Relaxed structures: R-3c LaAlO3(10-14) on R3c BiAlO3(11-20)

1 cell of LaAlO3(10-14) on 1 of BiAlO3(11-20), with [1-210] along [1-10-1]; the film is strained by +1.1% and +0.1% in the plane and −0.1% along its normal. The learned potential PET-MAD placed the film on the substrate, for up to three pairs of terminations. DFT then relaxed up to 6 Å on each side of the interface, with the rest of the substrate held and the rest of the film rigid, and the same atoms of each slab alone.

The interface (28 Al, 14 Bi, 14 La and 84 O atoms), relaxed in r2SCAN+rVV10:
140
Lattice="5.3878 0 0 0.0728 7.5934 0 0 0 50.4" pbc="T T F"
O 2.088 2.393 6.704
O 1.519 5.845 6.884
Bi 0.89 3.89 7.493
O 3.318 0.109 7.559
Bi 0.171 0.002 7.942
Al 3.016 1.836 8.089
Al 2.897 6.042 8.139
O 2.832 4.226 8.405
O 4.528 1.928 9.083
O 4.516 6.167 9.207
O 1.698 6.447 9.412
O 1.822 1.906 9.457
O 0.555 4.067 10.401
Al 0.255 2.152 10.573
Bi 2.764 3.925 10.706
Al 0.34 5.932 10.657
Bi 2.682 0.223 10.842
O 0.401 0.295 11.008
O 4.4 2.397 11.949
O 1.914 5.855 11.896
O 1.726 2.326 12.049
O 4.619 5.865 12.176
O 3.153 0.262 13.15
Bi 0.063 0.044 13.364
Al 3.023 2.116 13.364
Bi 0.099 3.841 13.364
Al 3.06 5.913 13.364
O 3.189 4.058 13.578
O 4.582 2.068 14.553
O 1.712 6.168 14.637
O 4.406 6.168 14.767
O 1.888 2.068 14.851
O 0.495 4.058 15.826
Bi 2.757 0.044 16.04
Al 0.329 2.116 16.04
Bi 2.793 3.841 16.04
Al 0.366 5.913 16.04
O 0.459 0.262 16.254
O 1.925 5.865 17.228
O 4.37 2.372 17.313
O 1.676 2.372 17.442
O 4.619 5.865 17.527
O 3.153 0.262 18.502
Bi 0.063 0.044 18.715
Al 3.023 2.116 18.715
Bi 0.099 3.841 18.715
Al 3.06 5.913 18.715
O 3.189 4.058 18.929
O 4.589 2.069 19.907
O 1.718 6.183 19.99
O 4.411 6.174 20.122
O 1.896 2.063 20.205
O 0.503 4.062 21.175
Bi 2.75 0.04 21.394
Al 0.33 2.112 21.399
Bi 2.795 3.829 21.396
Al 0.368 5.914 21.395
O 0.477 0.261 21.62
O 1.938 5.86 22.566
O 4.383 2.358 22.68
O 1.687 2.384 22.779
O 4.64 5.872 22.899
O 3.108 0.255 23.921
Al 2.996 2.127 24.075
Bi 0.104 3.812 24.091
Al 3.032 5.909 24.071
Bi 0.155 7.586 24.099
O 3.221 4.059 24.265
O 4.497 2.051 25.298
O 1.654 6.026 25.324
O 1.826 2.135 25.534
O 4.339 6.145 25.489
Al 0.332 2.126 26.74
O 0.236 4.05 26.664
Al 0.362 5.947 26.742
La 2.95 0.246 26.761
La 3.002 4.025 26.764
O 0.39 0.254 26.874
O 4.248 2.126 27.978
O 1.775 5.827 27.996
O 1.563 2.276 28.175
O 4.468 5.966 28.161
La 0.276 0.244 29.416
O 2.863 0.252 29.374
Al 2.996 2.16 29.415
La 0.309 4.05 29.418
Al 3.033 5.937 29.414
O 3.134 4.049 29.465
O 4.43 2.054 30.658
O 1.593 5.872 30.66
O 1.739 2.229 30.838
O 4.293 6.052 30.832
O 0.42 0.258 32.078
La 2.973 0.261 32.082
Al 0.3 2.156 32.081
O 0.181 4.054 32.083
La 3.016 4.053 32.078
Al 0.337 5.953 32.081
O 4.253 2.065 33.329
O 1.768 5.867 33.329
O 1.562 2.248 33.499
O 4.466 6.051 33.5
La 0.286 0.264 34.745
O 2.839 0.265 34.749
Al 2.994 2.163 34.747
La 0.315 4.065 34.748
O 3.15 4.061 34.744
Al 3.03 5.96 34.747
O 4.426 2.078 35.995
O 1.596 5.869 35.995
O 1.735 2.261 36.166
O 4.292 6.052 36.165
O 0.42 0.272 37.41
La 2.973 0.275 37.414
Al 0.3 2.171 37.413
O 0.181 4.068 37.416
La 3.016 4.067 37.411
Al 0.337 5.967 37.413
O 4.196 2.095 38.593
O 1.828 5.901 38.593
O 1.524 2.238 38.881
O 4.505 6.042 38.883
La 0.292 0.282 40.057
O 2.898 0.277 40.093
Al 2.993 2.175 40.081
La 0.311 4.08 40.064
O 3.095 4.076 40.083
Al 3.033 5.972 40.081
O 4.496 2.139 41.151
O 1.53 5.928 41.153
O 1.761 2.219 41.665
O 4.268 6.013 41.673
Al 0.088 2.178 42.661
Al 0.553 5.976 42.663
O 0.329 0.288 42.764
La 2.967 0.292 42.809
O 0.279 4.082 42.778
La 3.024 4.087 42.806
O 4.002 2.166 43.743
O 2.021 5.963 43.748

The strained slab of R-3c LaAlO3(10-14) alone (14 Al, 14 La and 42 O atoms), relaxed in r2SCAN+rVV10:
70
Lattice="5.3878 0 0 0.0728 7.5934 0 0 0 32" pbc="T T F"
O 1.996 2.151 6.994
O 4.068 5.945 6.993
La 2.988 0.235 7.919
La 3.038 4.031 7.917
O 0.334 0.237 7.964
O 0.303 4.033 7.98
Al 0.534 2.142 8.077
Al 0.141 5.936 8.076
O 4.244 2.106 9.057
O 1.818 5.905 9.056
O 1.507 2.173 9.588
O 4.557 5.979 9.587
O 2.92 0.245 10.647
O 3.108 4.043 10.635
La 0.309 0.239 10.67
Al 3.013 2.145 10.657
La 0.33 4.037 10.677
Al 3.052 5.941 10.659
O 4.492 2.083 11.849
O 1.571 5.873 11.848
O 1.815 2.225 12.148
O 4.252 6.012 12.149
O 0.441 0.252 13.33
La 2.993 0.256 13.335
Al 0.321 2.151 13.333
O 0.202 4.049 13.336
La 3.037 4.048 13.331
Al 0.357 5.947 13.333
O 4.274 2.06 14.581
O 1.789 5.862 14.581
O 1.582 2.243 14.752
O 4.486 6.046 14.753
La 0.307 0.258 15.997
O 2.859 0.259 16.002
Al 3.015 2.158 15.999
La 0.336 4.06 16.001
O 3.171 4.056 15.996
Al 3.051 5.955 16
O 4.446 2.073 17.248
O 1.616 5.864 17.248
O 1.756 2.256 17.419
O 4.313 6.047 17.418
O 0.441 0.267 18.663
La 2.994 0.27 18.667
Al 0.321 2.166 18.666
O 0.202 4.063 18.668
La 3.037 4.062 18.664
Al 0.357 5.962 18.666
O 4.217 2.09 19.846
O 1.848 5.895 19.846
O 1.544 2.233 20.133
O 4.526 6.037 20.135
La 0.313 0.277 21.31
O 2.919 0.272 21.346
Al 3.014 2.17 21.334
La 0.331 4.074 21.317
O 3.116 4.071 21.336
Al 3.054 5.967 21.333
O 4.516 2.134 22.403
O 1.551 5.923 22.405
O 1.782 2.214 22.918
O 4.288 6.008 22.925
Al 0.108 2.173 23.914
Al 0.574 5.971 23.916
O 0.35 0.283 24.017
O 0.299 4.077 24.031
La 2.988 0.287 24.061
La 3.045 4.082 24.059
O 4.023 2.16 24.996
O 2.042 5.958 25.001

The strained slab of R-3c LaAlO3(10-14) alone (14 Al, 14 La and 42 O atoms), relaxed in r2SCAN+rVV10:
70
Lattice="5.3878 0 0 0.0728 7.5934 0 0 0 32" pbc="T T F"
O 1.966 2.152 7.021
O 2.015 5.921 6.964
O 0.248 0.24 7.945
La 2.925 0.232 7.901
La 2.984 4.039 7.943
O 0.158 4.051 7.899
Al 0.477 2.16 8.081
Al 0.536 5.927 8.054
O 4.261 2.097 9.118
O 4.363 5.99 9.2
O 1.625 5.861 9.475
O 1.516 2.225 9.557
O 2.909 0.252 10.637
La 0.273 0.229 10.651
Al 3.022 2.149 10.658
O 3.168 4.043 10.662
La 0.311 4.061 10.7
Al 3.042 5.942 10.659
O 4.479 2.061 11.876
O 1.7 5.857 12.005
O 4.391 6.036 11.997
O 1.803 2.236 12.133
O 0.442 0.253 13.331
La 2.995 0.256 13.335
Al 0.322 2.152 13.334
O 0.203 4.05 13.336
La 3.039 4.048 13.332
Al 0.359 5.948 13.334
O 4.276 2.06 14.582
O 1.791 5.863 14.582
O 1.584 2.244 14.752
O 4.488 6.046 14.753
La 0.308 0.259 15.998
O 2.861 0.26 16.003
Al 3.017 2.159 16
La 0.338 4.06 16.002
O 3.173 4.057 15.997
Al 3.053 5.956 16
O 4.448 2.073 17.248
O 1.618 5.864 17.248
O 1.758 2.257 17.419
O 4.314 6.048 17.419
O 0.442 0.267 18.663
La 2.995 0.271 18.668
Al 0.323 2.166 18.666
O 0.204 4.064 18.669
La 3.039 4.063 18.664
Al 0.359 5.963 18.666
O 1.835 5.886 19.86
O 4.346 2.074 19.986
O 1.662 2.245 19.991
O 4.514 6.059 20.113
La 0.28 0.296 21.335
Al 3.012 2.171 21.333
La 0.308 4.052 21.295
O 3.169 4.068 21.314
Al 3.061 5.962 21.333
O 2.907 0.267 21.358
O 1.557 5.88 22.438
O 1.603 2.26 22.522
O 4.338 2.123 22.768
O 4.302 6.007 22.867
Al 0.498 2.188 23.941
Al 0.509 5.95 23.912
O 0.259 0.281 24.041
La 2.972 4.059 24.033
La 2.905 0.269 24.067
O 0.156 4.058 24.107
O 1.991 2.175 25.034
O 2.005 5.945 24.979

The interface (28 Al, 14 Bi, 14 La and 84 O atoms), relaxed in r2SCAN+rVV10:
140
Lattice="5.3878 0 0 0.0728 7.5934 0 0 0 50.4" pbc="T T F"
O 4.513 5.861 6.789
O 1.227 2.212 6.944
Bi 5.332 0.047 7.691
O 3.182 0.384 7.661
Bi 0.197 3.829 7.909
Al 2.711 2.104 7.984
O 3.005 3.985 8.004
Al 3.206 5.832 8.03
O 4.566 2.132 9.024
O 1.723 6.189 9.07
O 4.385 6.183 9.388
O 1.884 2.035 9.57
O 0.515 4.073 10.337
Bi 2.764 0.033 10.584
Al 0.294 2.102 10.574
Al 0.363 5.932 10.586
Bi 2.787 3.825 10.654
O 0.445 0.254 10.833
O 1.926 5.852 11.764
O 4.35 2.374 11.853
O 1.647 2.416 12.051
O 4.619 5.865 12.09
O 3.153 0.262 13.064
Bi 0.063 0.044 13.278
Al 3.023 2.116 13.278
Bi 0.099 3.841 13.278
Al 3.06 5.913 13.278
O 3.189 4.058 13.492
O 4.582 2.068 14.467
O 1.712 6.168 14.552
O 4.406 6.168 14.681
O 1.888 2.068 14.765
O 0.495 4.058 15.74
Bi 2.757 0.044 15.954
Al 0.329 2.116 15.954
Bi 2.793 3.841 15.954
Al 0.366 5.913 15.954
O 0.459 0.262 16.168
O 1.925 5.865 17.143
O 4.37 2.372 17.227
O 1.676 2.372 17.357
O 4.619 5.865 17.441
O 3.153 0.262 18.416
Bi 0.063 0.044 18.63
Al 3.023 2.116 18.63
Bi 0.099 3.841 18.63
Al 3.06 5.913 18.63
O 3.189 4.058 18.844
O 4.59 2.068 19.82
O 1.719 6.184 19.905
O 4.411 6.175 20.037
O 1.895 2.063 20.118
O 0.504 4.061 21.088
Bi 2.75 0.042 21.308
Al 0.329 2.112 21.313
Bi 2.795 3.829 21.31
Al 0.368 5.913 21.31
O 0.477 0.26 21.534
O 1.94 5.859 22.478
O 4.384 2.358 22.596
O 1.686 2.385 22.693
O 4.638 5.872 22.813
O 3.108 0.255 23.833
Al 2.995 2.128 23.989
Bi 0.103 3.813 24.007
Al 3.031 5.91 23.985
Bi 0.153 7.588 24.012
O 3.222 4.06 24.181
O 4.495 2.048 25.213
O 1.654 6.026 25.24
O 1.824 2.135 25.447
O 4.339 6.149 25.403
O 0.232 4.05 26.577
La 2.948 0.247 26.676
Al 0.33 2.127 26.654
La 3.001 4.025 26.679
Al 0.36 5.947 26.657
O 0.391 0.254 26.791
O 4.248 2.127 27.895
O 1.772 5.824 27.912
O 1.563 2.28 28.088
O 4.464 5.967 28.075
La 0.274 0.244 29.331
O 2.859 0.253 29.287
Al 2.994 2.161 29.33
La 0.307 4.05 29.332
Al 3.031 5.937 29.328
O 3.135 4.05 29.381
O 4.426 2.053 30.574
O 1.592 5.873 30.575
O 4.291 6.055 30.746
O 1.735 2.23 30.752
O 0.417 0.258 31.992
La 2.97 0.261 31.997
Al 0.297 2.157 31.995
O 0.178 4.054 31.998
La 3.014 4.053 31.993
Al 0.334 5.953 31.995
O 4.251 2.065 33.243
O 1.766 5.868 33.243
O 1.559 2.249 33.414
O 4.463 6.051 33.414
La 0.283 0.264 34.659
O 2.836 0.265 34.664
Al 2.992 2.164 34.661
La 0.313 4.065 34.663
O 3.148 4.062 34.658
Al 3.028 5.961 34.661
O 4.423 2.078 35.91
O 1.593 5.869 35.909
O 1.733 2.262 36.081
O 4.289 6.053 36.08
O 0.417 0.272 37.325
La 2.97 0.276 37.329
Al 0.298 2.171 37.328
O 0.179 4.069 37.33
La 3.014 4.068 37.325
Al 0.334 5.968 37.328
O 4.194 2.096 38.508
O 1.825 5.901 38.508
O 1.521 2.239 38.795
O 4.503 6.042 38.797
La 0.29 0.283 39.972
O 2.895 0.278 40.008
Al 2.991 2.176 39.995
La 0.308 4.08 39.979
O 3.092 4.076 39.998
Al 3.031 5.973 39.995
O 4.493 2.14 41.065
O 1.528 5.928 41.067
O 1.758 2.22 41.58
O 4.265 6.014 41.587
Al 0.085 2.178 42.575
Al 0.55 5.977 42.577
O 0.327 0.289 42.679
La 2.965 0.293 42.723
O 0.276 4.083 42.693
La 3.022 4.087 42.721
O 4 2.166 43.658
O 2.019 5.964 43.663
